Relaxed structures: P-6m2 WC(10-10) on P63/mmc Ti(10-10)

5 cells of WC(10-10) on 3 of Ti(10-10), with [1-210] along [1-210]; the film is strained by +0.9% and −1.8% in the plane and +0.3% along its normal. The learned potential PET-MAD placed the film on the substrate, for up to three pairs of terminations. DFT then relaxed up to 6 Å on each side of the interface, with the rest of the substrate held and the rest of the film rigid, and the same atoms of each slab alone.

The interface (25 C, 30 Ti and 25 W atoms), relaxed in r2SCAN+rVV10:
80
Lattice="2.93 0 0 0 13.9125 0 0 0 36" pbc="T T F"
Ti 2.918 3.482 6.562
Ti 2.918 8.119 6.562
Ti 2.918 12.757 6.562
Ti 1.455 1.16 7.363
Ti 1.455 5.798 7.363
Ti 1.455 10.435 7.363
Ti 1.459 3.482 8.95
Ti 1.459 8.119 8.95
Ti 1.459 12.757 8.95
Ti 2.926 1.164 9.767
Ti 2.926 5.801 9.767
Ti 2.926 10.439 9.767
Ti 0 3.478 11.456
Ti 0 8.116 11.456
Ti 0 12.753 11.456
Ti 1.465 1.159 12.302
Ti 1.465 5.797 12.302
Ti 1.465 10.434 12.302
Ti 1.462 3.474 14.085
Ti 1.462 8.101 14.09
Ti 1.473 12.752 14.086
Ti 0.004 1.158 14.661
Ti 0.003 10.463 14.675
Ti 2.929 5.79 14.764
Ti 2.915 3.332 16.718
Ti 2.914 8.066 16.729
Ti 1.457 1.157 16.928
Ti 1.457 10.23 16.933
Ti 2.897 12.637 16.91
Ti 1.451 5.707 17.163
C 2.915 1.57 18.493
C 2.915 9.798 18.498
C 2.915 4.409 18.567
C 2.915 6.968 18.577
C 2.91 12.64 18.886
W 1.449 2.942 19.369
W 1.449 8.431 19.374
W 1.446 0.109 19.477
W 1.446 11.26 19.481
W 1.449 5.686 19.625
C 1.448 1.527 21.104
C 1.448 9.842 21.108
C 1.449 4.267 21.186
C 1.449 7.102 21.188
C 1.447 12.641 21.189
W 2.913 0.127 21.988
W 2.913 2.895 21.973
W 2.913 5.685 22.029
W 2.913 8.475 21.975
W 2.913 11.243 21.989
C 2.914 1.51 23.672
C 2.914 4.293 23.672
C 2.914 7.075 23.672
C 2.914 9.858 23.672
C 2.914 12.64 23.672
W 1.446 0.121 24.512
W 1.446 2.904 24.512
W 1.446 5.686 24.512
W 1.446 8.469 24.512
W 1.446 11.251 24.512
C 1.445 1.511 26.195
C 1.445 4.294 26.195
C 1.445 7.076 26.195
C 1.445 9.859 26.195
C 1.445 12.641 26.195
W 2.909 0.122 27.048
W 2.909 2.905 27.048
W 2.909 5.687 27.048
W 2.909 8.47 27.048
W 2.909 11.252 27.048
C 2.903 1.511 28.758
C 2.903 4.293 28.758
C 2.903 7.076 28.758
C 2.903 9.858 28.758
C 2.903 12.641 28.758
W 1.438 0.121 29.489
W 1.438 2.903 29.489
W 1.438 5.686 29.489
W 1.438 8.468 29.489
W 1.438 11.251 29.489

The strained slab of P-6m2 WC(10-10) alone (25 C and 25 W atoms), relaxed in r2SCAN+rVV10:
50
Lattice="2.93 0 0 0 13.9125 0 0 0 24" pbc="T T F"
C 2.912 1.497 6.669
C 2.912 4.28 6.669
C 2.912 7.062 6.669
C 2.912 9.845 6.669
C 2.912 12.627 6.669
W 1.447 0.106 7.276
W 1.447 2.889 7.276
W 1.447 5.671 7.276
W 1.447 8.454 7.276
W 1.447 11.236 7.276
C 1.447 1.497 8.993
C 1.447 4.28 8.993
C 1.447 7.062 8.993
C 1.447 9.845 8.993
C 1.447 12.627 8.993
W 2.912 0.106 9.82
W 2.912 2.888 9.82
W 2.912 5.671 9.82
W 2.912 8.453 9.82
W 2.912 11.236 9.82
C 2.913 1.497 11.5
C 2.913 4.279 11.5
C 2.913 7.062 11.5
C 2.913 9.844 11.5
C 2.913 12.627 11.5
W 1.446 0.107 12.341
W 1.446 2.89 12.341
W 1.446 5.672 12.341
W 1.446 8.455 12.341
W 1.446 11.237 12.341
C 1.444 1.497 14.024
C 1.444 4.28 14.024
C 1.444 7.062 14.024
C 1.444 9.845 14.024
C 1.444 12.627 14.024
W 2.908 0.108 14.877
W 2.908 2.891 14.877
W 2.908 5.673 14.877
W 2.908 8.456 14.877
W 2.908 11.238 14.877
C 2.902 1.497 16.587
C 2.902 4.279 16.587
C 2.902 7.062 16.587
C 2.902 9.844 16.587
C 2.902 12.627 16.587
W 1.437 0.107 17.318
W 1.437 2.889 17.318
W 1.437 5.672 17.318
W 1.437 8.454 17.318
W 1.437 11.237 17.318
